Relaxed crystal structures

CoTi4Te4 (I4/m), relaxed in PBEsol:
{"group": "I4/m", "cell": {"a": 9.727, "c": 3.846}, "sites": [["Co", "2a", 0, 0, 0], ["Ti", "8h", 0.3252, 0.3924, 0], ["Te", "8h", 0.0637, 0.2795, 0]]}

CuV4Te4 (I4/m), relaxed in PBEsol:
{"group": "I4/m", "cell": {"a": 9.567, "c": 3.948}, "sites": [["Cu", "2a", 0, 0, 0], ["V", "8h", 0.3364, 0.4154, 0], ["Te", "8h", 0.0816, 0.2747, 0]]}
